Relaxed crystal structures

GdScSi (I4/mmm), relaxed in PBE:
{"group": "I4/mmm", "cell": {"a": 4.225, "c": 15.608}, "sites": [["Gd", "4e", 0, 0, 0.1777], ["Sc", "4c", 0, 0.5, 0], ["Si", "4e", 0, 0, 0.3751]]}

Gd2Sb (I4/mmm), relaxed in PBE:
{"group": "I4/mmm", "cell": {"a": 4.507, "c": 17.253}, "sites": [["Gd", "4e", 0, 0, 0.1786], ["Gd", "4c", 0, 0.5, 0], ["Sb", "4e", 0, 0, 0.3628]]}
